Relaxed structures from a DFT study of the etch step (*Si)2SiF2 + HCl(g) → (*Si)SiClF2 + *SiH (HCl breaking the Si-Si back bond; once the site has reacted with 1 HF) on Si(100)-(2×1), with one H on each dimer atom

They can include metastable forms and reference structures, such as a clean host or a free molecule. Learned potentials proposed many of the starting structures, and made any amorphous part.

A slab (ClF2H25Si56), relaxed in r2SCAN+rVV10 with the first 32 atoms held:
84
Lattice="10.8715 0 0 0 10.8715 0 0 0 25" pbc="T T F"
H 0.806 0.806 6.005
H 6.239 0.804 6
H 1.912 1.912 6.005
H 7.35 1.914 6
H 3.524 3.524 6.005
H 8.957 3.522 6
H 4.63 4.63 6.005
H 10.068 4.632 6
H 0.804 6.239 6
H 6.242 6.242 6.005
H 7.348 7.348 6.005
H 1.914 7.35 6
H 3.522 8.957 6
H 8.959 8.959 6.005
H 4.632 10.068 6
H 10.066 10.066 6.005
Si 0 0 6.928
Si 5.436 0 6.928
Si 2.718 2.718 6.928
Si 8.154 2.718 6.928
Si 0 5.436 6.928
Si 5.436 5.436 6.928
Si 2.718 8.154 6.928
Si 8.154 8.154 6.928
Si 4.077 1.359 8.287
Si 9.513 1.359 8.287
Si 1.359 4.077 8.287
Si 6.795 4.077 8.287
Si 4.077 6.795 8.287
Si 9.513 6.795 8.287
Si 1.359 9.513 8.287
Si 6.795 9.513 8.287
Si 8.131 0.023 9.643
Si 5.462 2.692 9.645
Si 10.868 2.734 9.644
Si 8.159 5.42 9.641
Si 2.692 5.462 9.645
Si 0.022 8.132 9.642
Si 5.419 8.157 9.644
Si 2.734 10.865 9.641
Si 4.077 4.078 10.915
Si 9.513 9.513 10.917
Si 1.385 1.38 10.959
Si 9.512 4.079 11.039
Si 6.772 6.769 10.96
Si 4.074 9.512 11.04
Si 6.797 1.357 11.086
Si 1.356 6.798 11.084
Si 0.004 0.004 12.235
Si 8.151 8.15 12.233
Si 2.767 2.749 12.292
Si 5.402 5.389 12.296
Si 8.184 2.732 12.451
Si 10.834 5.437 12.452
Si 2.717 8.19 12.455
Si 5.422 10.842 12.451
Si 9.587 1.287 13.716
Si 4.032 1.393 13.74
Si 1.371 3.999 13.71
Si 6.761 4.124 13.739
Si 4.152 6.782 13.719
Si 9.432 6.878 13.729
Si 6.867 9.437 13.712
Si 1.276 9.593 13.73
Si 10.353 8.672 14.948
Si 8.655 10.368 14.925
Si 2.214 0.499 14.956
Si 0.499 2.197 14.958
Si 2.624 5.523 14.966
Si 7.653 5.942 14.955
Si 5.957 7.659 14.962
Si 5.581 2.574 15.056
H 6.592 1.563 15.485
F 1.589 6.553 15.633
H 0.12 2.585 16.347
H 5.001 3.154 16.29
F 3.297 4.84 16.261
H 5.578 8.044 16.349
H 8.285 10.737 16.322
H 2.578 0.121 16.352
H 8.031 5.576 16.35
H 10.684 8.341 16.359
H 3.52 6.005 17.907
Cl 3.7 7 18.699

A slab (ClF2H25Si56), relaxed in r2SCAN+rVV10 with the first 32 atoms held:
84
Lattice="10.8715 0 0 0 10.8715 0 0 0 25" pbc="T T F"
H 0.806 0.806 6.005
H 6.239 0.804 6
H 1.912 1.912 6.005
H 7.35 1.914 6
H 3.524 3.524 6.005
H 8.957 3.522 6
H 4.63 4.63 6.005
H 10.068 4.632 6
H 0.804 6.239 6
H 6.242 6.242 6.005
H 7.348 7.348 6.005
H 1.914 7.35 6
H 3.522 8.957 6
H 8.959 8.959 6.005
H 4.632 10.068 6
H 10.066 10.066 6.005
Si 0 0 6.928
Si 5.436 0 6.928
Si 2.718 2.718 6.928
Si 8.154 2.718 6.928
Si 0 5.436 6.928
Si 5.436 5.436 6.928
Si 2.718 8.154 6.928
Si 8.154 8.154 6.928
Si 4.077 1.359 8.287
Si 9.513 1.359 8.287
Si 1.359 4.077 8.287
Si 6.795 4.077 8.287
Si 4.077 6.795 8.287
Si 9.513 6.795 8.287
Si 1.359 9.513 8.287
Si 6.795 9.513 8.287
Si 8.131 0.023 9.643
Si 5.462 2.693 9.645
Si 10.868 2.734 9.644
Si 8.159 5.42 9.642
Si 2.692 5.463 9.645
Si 0.022 8.132 9.643
Si 5.419 8.157 9.645
Si 2.734 10.865 9.641
Si 4.076 4.079 10.915
Si 9.514 9.514 10.918
Si 1.385 1.378 10.959
Si 9.513 4.079 11.039
Si 6.771 6.768 10.962
Si 4.074 9.512 11.04
Si 6.797 1.356 11.085
Si 1.357 6.799 11.085
Si 0.006 0.002 12.237
Si 8.152 8.149 12.233
Si 2.766 2.748 12.289
Si 5.399 5.39 12.299
Si 8.183 2.731 12.449
Si 5.42 10.844 12.45
Si 10.839 5.435 12.452
Si 2.716 8.193 12.457
Si 9.587 1.287 13.714
Si 4.03 1.394 13.738
Si 1.376 3.997 13.709
Si 6.759 4.118 13.737
Si 4.139 6.778 13.724
Si 9.439 6.879 13.727
Si 6.87 9.443 13.71
Si 1.277 9.594 13.737
Si 7.663 5.932 14.947
Si 5.969 7.647 14.936
Si 8.657 10.37 14.926
Si 2.213 0.506 14.958
Si 0.497 2.199 14.955
Si 2.616 5.517 14.984
Si 10.353 8.672 14.952
Si 5.572 2.578 15.059
H 6.582 1.57 15.498
F 1.539 6.54 15.587
H 0.116 2.589 16.343
H 4.982 3.17 16.282
F 3.292 4.868 16.276
H 8.03 5.579 16.349
H 5.629 8.032 16.344
H 8.283 10.74 16.322
H 2.58 0.14 16.354
H 10.679 8.339 16.364
H 4.006 8.114 17.313
Cl 2.953 8.366 18.006

A slab (ClF2H25Si56), relaxed in r2SCAN+rVV10 with the first 32 atoms held:
84
Lattice="10.8715 0 0 0 10.8715 0 0 0 25" pbc="T T F"
H 0.806 0.806 6.005
H 6.239 0.804 6
H 1.912 1.912 6.005
H 7.35 1.914 6
H 3.524 3.524 6.005
H 8.957 3.522 6
H 4.63 4.63 6.005
H 10.068 4.632 6
H 0.804 6.239 6
H 6.242 6.242 6.005
H 7.348 7.348 6.005
H 1.914 7.35 6
H 3.522 8.957 6
H 8.959 8.959 6.005
H 4.632 10.068 6
H 10.066 10.066 6.005
Si 0 0 6.928
Si 5.436 0 6.928
Si 2.718 2.718 6.928
Si 8.154 2.718 6.928
Si 0 5.436 6.928
Si 5.436 5.436 6.928
Si 2.718 8.154 6.928
Si 8.154 8.154 6.928
Si 4.077 1.359 8.287
Si 9.513 1.359 8.287
Si 1.359 4.077 8.287
Si 6.795 4.077 8.287
Si 4.077 6.795 8.287
Si 9.513 6.795 8.287
Si 1.359 9.513 8.287
Si 6.795 9.513 8.287
Si 8.131 0.022 9.643
Si 5.462 2.693 9.645
Si 10.868 2.734 9.644
Si 8.159 5.42 9.642
Si 2.692 5.463 9.645
Si 0.022 8.132 9.643
Si 5.419 8.157 9.645
Si 2.734 10.865 9.641
Si 4.076 4.079 10.914
Si 9.514 9.514 10.918
Si 1.384 1.378 10.959
Si 9.513 4.079 11.039
Si 6.771 6.769 10.961
Si 4.074 9.512 11.04
Si 6.797 1.356 11.085
Si 1.357 6.799 11.085
Si 0.006 0.002 12.238
Si 8.152 8.149 12.233
Si 2.766 2.748 12.289
Si 5.4 5.39 12.298
Si 8.183 2.731 12.449
Si 10.838 5.435 12.452
Si 2.716 8.193 12.457
Si 5.42 10.843 12.45
Si 9.587 1.288 13.714
Si 4.03 1.394 13.738
Si 1.376 3.996 13.709
Si 6.759 4.118 13.737
Si 4.139 6.777 13.723
Si 9.438 6.879 13.727
Si 6.869 9.443 13.711
Si 1.277 9.594 13.738
Si 7.662 5.932 14.947
Si 5.968 7.647 14.937
Si 8.657 10.37 14.927
Si 2.213 0.506 14.958
Si 0.496 2.2 14.955
Si 2.615 5.518 14.982
Si 10.352 8.673 14.953
Si 5.57 2.58 15.059
H 6.577 1.573 15.505
F 1.535 6.544 15.579
H 0.117 2.589 16.344
H 4.975 3.177 16.278
F 3.287 4.876 16.28
H 8.031 5.578 16.349
H 5.624 8.029 16.345
H 8.283 10.741 16.322
H 2.58 0.141 16.354
H 10.678 8.34 16.365
H 3.973 8.03 17.348
Cl 2.918 8.367 17.998

A slab (ClF2H25Si56), relaxed in r2SCAN+rVV10 with the first 32 atoms held:
84
Lattice="10.8715 0 0 0 10.8715 0 0 0 25" pbc="T T F"
H 0.806 0.806 6.005
H 6.239 0.804 6
H 1.912 1.912 6.005
H 7.35 1.914 6
H 3.524 3.524 6.005
H 8.957 3.522 6
H 4.63 4.63 6.005
H 10.068 4.632 6
H 0.804 6.239 6
H 6.242 6.242 6.005
H 7.348 7.348 6.005
H 1.914 7.35 6
H 3.522 8.957 6
H 8.959 8.959 6.005
H 4.632 10.068 6
H 10.066 10.066 6.005
Si 0 0 6.928
Si 5.436 0 6.928
Si 2.718 2.718 6.928
Si 8.154 2.718 6.928
Si 0 5.436 6.928
Si 5.436 5.436 6.928
Si 2.718 8.154 6.928
Si 8.154 8.154 6.928
Si 4.077 1.359 8.287
Si 9.513 1.359 8.287
Si 1.359 4.077 8.287
Si 6.795 4.077 8.287
Si 4.077 6.795 8.287
Si 9.513 6.795 8.287
Si 1.359 9.513 8.287
Si 6.795 9.513 8.287
Si 8.13 0.023 9.64
Si 0.002 2.733 9.648
Si 5.452 2.691 9.645
Si 8.174 5.415 9.623
Si 2.691 5.458 9.646
Si 0.025 8.122 9.641
Si 5.413 8.167 9.64
Si 2.729 0.006 9.665
Si 4.083 4.09 10.924
Si 6.811 6.791 10.912
Si 9.524 9.517 10.903
Si 1.398 1.423 11.003
Si 9.504 4.068 11.031
Si 6.783 1.348 11.079
Si 1.348 6.777 11.091
Si 4.056 9.495 11.06
Si 5.473 5.409 12.225
Si 8.154 8.166 12.22
Si 0.017 10.864 12.225
Si 8.175 2.715 12.435
Si 2.782 2.813 12.372
Si 10.804 5.429 12.457
Si 2.707 8.143 12.479
Si 5.405 10.844 12.455
Si 9.54 1.23 13.68
Si 6.775 4.13 13.705
Si 4.216 6.741 13.657
Si 9.413 6.884 13.721
Si 6.839 9.421 13.704
Si 1.271 9.571 13.73
Si 4.033 1.398 13.766
Si 1.275 3.99 13.787
H 3.542 5.683 14.462
Si 0.425 2.108 14.93
Si 5.951 7.635 14.944
Si 10.33 8.676 14.944
Si 8.613 10.348 14.916
Si 2.2 0.481 14.95
Si 7.652 5.935 14.95
Si 5.505 2.694 15.055
H 6.462 1.774 15.738
Si 1.464 5.255 15.743
F 1.805 6.809 15.65
H 4.787 3.461 16.101
H 0.047 2.469 16.326
F 10.827 5.272 16.263
H 8.026 5.563 16.343
H 5.542 8.024 16.325
H 8.25 10.748 16.307
H 2.547 0.113 16.354
H 10.65 8.34 16.358
Cl 2.568 4.516 17.287

A slab (ClF2H25Si56), relaxed in r2SCAN+rVV10 with the first 32 atoms held:
84
Lattice="10.8715 0 0 0 10.8715 0 0 0 25" pbc="T T F"
H 0.806 0.806 6.005
H 6.239 0.804 6
H 1.912 1.912 6.005
H 7.35 1.914 6
H 3.524 3.524 6.005
H 8.957 3.522 6
H 4.63 4.63 6.005
H 10.068 4.632 6
H 0.804 6.239 6
H 6.242 6.242 6.005
H 7.348 7.348 6.005
H 1.914 7.35 6
H 3.522 8.957 6
H 8.959 8.959 6.005
H 4.632 10.068 6
H 10.066 10.066 6.005
Si 0 0 6.928
Si 5.436 0 6.928
Si 2.718 2.718 6.928
Si 8.154 2.718 6.928
Si 0 5.436 6.928
Si 5.436 5.436 6.928
Si 2.718 8.154 6.928
Si 8.154 8.154 6.928
Si 4.077 1.359 8.287
Si 9.513 1.359 8.287
Si 1.359 4.077 8.287
Si 6.795 4.077 8.287
Si 4.077 6.795 8.287
Si 9.513 6.795 8.287
Si 1.359 9.513 8.287
Si 6.795 9.513 8.287
Si 8.13 0.023 9.643
Si 5.461 2.692 9.645
Si 10.869 2.734 9.645
Si 8.161 5.419 9.641
Si 2.691 5.462 9.644
Si 0.021 8.132 9.642
Si 5.42 8.156 9.644
Si 2.734 10.867 9.641
Si 4.074 4.077 10.914
Si 9.512 9.513 10.918
Si 1.386 1.382 10.961
Si 9.513 4.078 11.041
Si 6.775 6.768 10.959
Si 4.076 9.513 11.038
Si 6.798 1.357 11.087
Si 1.354 6.797 11.083
Si 0.003 0.005 12.233
Si 8.151 8.149 12.237
Si 2.764 2.753 12.298
Si 5.405 5.386 12.289
Si 2.715 8.191 12.448
Si 8.183 2.733 12.453
Si 10.834 5.437 12.456
Si 5.421 10.843 12.45
Si 9.59 1.289 13.716
Si 4.032 1.394 13.741
Si 1.37 4.004 13.722
Si 6.758 4.122 13.74
Si 4.155 6.785 13.703
Si 9.429 6.873 13.735
Si 6.866 9.439 13.714
Si 1.278 9.593 13.725
Si 10.352 8.675 14.94
Si 8.656 10.371 14.925
Si 2.214 0.499 14.953
Si 0.499 2.196 14.965
Si 2.665 5.505 14.969
Si 7.645 5.939 14.959
Si 5.953 7.657 14.954
Si 5.593 2.561 15.057
H 6.613 1.542 15.442
F 1.649 6.557 15.667
F 3.357 4.813 16.23
H 2.578 0.115 16.348
H 5.038 3.115 16.313
H 5.561 8.038 16.342
H 8.292 10.734 16.325
H 0.118 2.571 16.356
H 8.01 5.576 16.356
H 10.691 8.348 16.353
H 0.492 6.046 17.178
Cl 10.653 5.37 18.009

A slab (ClF2H25Si56), relaxed in r2SCAN+rVV10 with the first 32 atoms held:
84
Lattice="10.8715 0 0 0 10.8715 0 0 0 25" pbc="T T F"
H 0.806 0.806 6.005
H 6.239 0.804 6
H 1.912 1.912 6.005
H 7.35 1.914 6
H 3.524 3.524 6.005
H 8.957 3.522 6
H 4.63 4.63 6.005
H 10.068 4.632 6
H 0.804 6.239 6
H 6.242 6.242 6.005
H 7.348 7.348 6.005
H 1.914 7.35 6
H 3.522 8.957 6
H 8.959 8.959 6.005
H 4.632 10.068 6
H 10.066 10.066 6.005
Si 0 0 6.928
Si 5.436 0 6.928
Si 2.718 2.718 6.928
Si 8.154 2.718 6.928
Si 0 5.436 6.928
Si 5.436 5.436 6.928
Si 2.718 8.154 6.928
Si 8.154 8.154 6.928
Si 4.077 1.359 8.287
Si 9.513 1.359 8.287
Si 1.359 4.077 8.287
Si 6.795 4.077 8.287
Si 4.077 6.795 8.287
Si 9.513 6.795 8.287
Si 1.359 9.513 8.287
Si 6.795 9.513 8.287
Si 8.131 0.023 9.643
Si 5.462 2.692 9.645
Si 10.868 2.734 9.644
Si 8.159 5.42 9.641
Si 2.692 5.462 9.645
Si 0.022 8.132 9.643
Si 5.419 8.157 9.644
Si 2.734 10.865 9.641
Si 4.076 4.078 10.915
Si 9.513 9.514 10.917
Si 1.385 1.381 10.959
Si 9.512 4.079 11.039
Si 6.772 6.769 10.96
Si 4.074 9.512 11.04
Si 6.797 1.357 11.086
Si 1.356 6.798 11.085
Si 0.004 0.004 12.235
Si 8.151 8.15 12.233
Si 2.767 2.749 12.293
Si 5.402 5.389 12.295
Si 8.184 2.732 12.451
Si 10.834 5.437 12.453
Si 2.717 8.19 12.455
Si 5.422 10.842 12.451
Si 9.587 1.287 13.715
Si 4.032 1.393 13.739
Si 1.371 3.999 13.711
Si 6.761 4.123 13.739
Si 4.153 6.782 13.719
Si 9.432 6.878 13.729
Si 6.866 9.437 13.713
Si 1.276 9.593 13.73
Si 10.352 8.673 14.948
Si 8.655 10.369 14.925
Si 2.215 0.499 14.955
Si 0.499 2.196 14.958
Si 2.622 5.525 14.966
Si 7.653 5.942 14.955
Si 5.957 7.659 14.962
Si 5.577 2.578 15.057
H 6.585 1.57 15.5
F 1.585 6.559 15.624
H 0.119 2.584 16.348
H 4.987 3.168 16.281
F 3.289 4.849 16.268
H 8.033 5.575 16.35
H 5.576 8.044 16.35
H 8.285 10.738 16.321
H 2.579 0.12 16.351
H 10.683 8.343 16.36
H 3.576 5.975 17.915
Cl 3.792 6.93 18.746

A slab (ClF2H25Si56), relaxed in r2SCAN+rVV10 with the first 32 atoms held:
84
Lattice="10.8715 0 0 0 10.8715 0 0 0 25" pbc="T T F"
H 0.806 0.806 6.005
H 6.239 0.804 6
H 1.912 1.912 6.005
H 7.35 1.914 6
H 3.524 3.524 6.005
H 8.957 3.522 6
H 4.63 4.63 6.005
H 10.068 4.632 6
H 0.804 6.239 6
H 6.242 6.242 6.005
H 7.348 7.348 6.005
H 1.914 7.35 6
H 3.522 8.957 6
H 8.959 8.959 6.005
H 4.632 10.068 6
H 10.066 10.066 6.005
Si 0 0 6.928
Si 5.436 0 6.928
Si 2.718 2.718 6.928
Si 8.154 2.718 6.928
Si 0 5.436 6.928
Si 5.436 5.436 6.928
Si 2.718 8.154 6.928
Si 8.154 8.154 6.928
Si 4.077 1.359 8.287
Si 9.513 1.359 8.287
Si 1.359 4.077 8.287
Si 6.795 4.077 8.287
Si 4.077 6.795 8.287
Si 9.513 6.795 8.287
Si 1.359 9.513 8.287
Si 6.795 9.513 8.287
Si 8.131 0.022 9.642
Si 5.461 2.692 9.645
Si 10.868 2.735 9.645
Si 8.161 5.42 9.641
Si 2.691 5.462 9.644
Si 0.022 8.131 9.643
Si 5.42 8.157 9.644
Si 2.734 10.867 9.642
Si 4.074 4.077 10.915
Si 9.511 9.511 10.918
Si 1.385 1.383 10.962
Si 9.513 4.08 11.04
Si 6.775 6.769 10.958
Si 4.074 9.512 11.039
Si 6.797 1.357 11.084
Si 1.355 6.796 11.085
Si 0.005 0.001 12.232
Si 8.151 8.148 12.237
Si 2.763 2.755 12.3
Si 5.406 5.387 12.288
Si 8.182 2.734 12.45
Si 5.423 10.842 12.449
Si 10.832 5.438 12.458
Si 2.719 8.186 12.452
Si 9.582 1.283 13.709
Si 4.036 1.395 13.737
Si 1.376 4.016 13.726
Si 6.759 4.124 13.738
Si 4.157 6.777 13.708
Si 9.431 6.876 13.737
Si 6.866 9.438 13.714
Si 1.275 9.586 13.727
Si 2.222 0.49 14.947
Si 0.507 2.183 14.934
Si 8.655 10.368 14.926
Si 2.638 5.539 14.986
Si 7.647 5.941 14.958
Si 5.954 7.657 14.954
Si 10.353 8.672 14.952
Si 5.575 2.581 15.059
H 6.584 1.573 15.499
F 1.618 6.621 15.588
H 2.575 0.123 16.349
H 0.122 2.518 16.344
H 4.983 3.171 16.282
F 3.288 4.864 16.277
H 5.565 8.037 16.343
H 8.285 10.743 16.322
H 8.013 5.574 16.354
H 10.686 8.346 16.364
H 10.865 4.095 17.303
Cl 10.663 5.175 17.972

A slab (ClF2H25Si56), relaxed in r2SCAN+rVV10 with the first 32 atoms held:
84
Lattice="10.8715 0 0 0 10.8715 0 0 0 25" pbc="T T F"
H 0.806 0.806 6.005
H 6.239 0.804 6
H 1.912 1.912 6.005
H 7.35 1.914 6
H 3.524 3.524 6.005
H 8.957 3.522 6
H 4.63 4.63 6.005
H 10.068 4.632 6
H 0.804 6.239 6
H 6.242 6.242 6.005
H 7.348 7.348 6.005
H 1.914 7.35 6
H 3.522 8.957 6
H 8.959 8.959 6.005
H 4.632 10.068 6
H 10.066 10.066 6.005
Si 0 0 6.928
Si 5.436 0 6.928
Si 2.718 2.718 6.928
Si 8.154 2.718 6.928
Si 0 5.436 6.928
Si 5.436 5.436 6.928
Si 2.718 8.154 6.928
Si 8.154 8.154 6.928
Si 4.077 1.359 8.287
Si 9.513 1.359 8.287
Si 1.359 4.077 8.287
Si 6.795 4.077 8.287
Si 4.077 6.795 8.287
Si 9.513 6.795 8.287
Si 1.359 9.513 8.287
Si 6.795 9.513 8.287
Si 8.131 0.023 9.643
Si 5.462 2.692 9.645
Si 10.869 2.733 9.644
Si 8.159 5.42 9.642
Si 2.692 5.462 9.645
Si 0.021 8.133 9.642
Si 5.419 8.157 9.645
Si 2.735 10.864 9.641
Si 4.077 4.079 10.914
Si 9.513 9.514 10.919
Si 1.386 1.379 10.959
Si 9.512 4.078 11.038
Si 6.772 6.768 10.961
Si 4.075 9.512 11.041
Si 6.796 1.356 11.087
Si 1.357 6.8 11.084
Si 0.005 0.003 12.237
Si 8.148 8.151 12.233
Si 2.767 2.749 12.29
Si 5.401 5.389 12.298
Si 10.834 5.439 12.448
Si 8.182 2.733 12.451
Si 2.716 8.191 12.457
Si 5.421 10.842 12.453
Si 9.586 1.288 13.715
Si 4.031 1.396 13.74
Si 1.368 3.999 13.703
Si 6.759 4.122 13.742
Si 4.149 6.784 13.722
Si 9.431 6.876 13.725
Si 6.864 9.435 13.716
Si 1.281 9.597 13.736
Si 10.35 8.672 14.941
Si 8.654 10.369 14.926
Si 2.214 0.509 14.96
Si 0.496 2.201 14.955
Si 2.651 5.487 14.969
Si 7.654 5.94 14.954
Si 5.957 7.655 14.965
Si 5.595 2.558 15.057
H 6.615 1.537 15.435
F 1.604 6.502 15.675
F 3.347 4.79 16.225
H 0.116 2.593 16.342
H 5.045 3.11 16.317
H 8.039 5.576 16.348
H 8.291 10.733 16.326
H 2.577 0.144 16.357
H 5.582 8.035 16.355
H 10.676 8.332 16.354
H 2.124 7.654 17.186
Cl 2.775 8.379 18.025
